Relaxed crystal structures

Fe2B (I4/mcm), relaxed in PBEsol:
{"group": "I4/mcm", "cell": {"a": 4.984, "c": 4.156}, "sites": [["Fe", "8h", 0.1655, 0.6655, 0], ["B", "4a", 0, 0, 0.25]]}
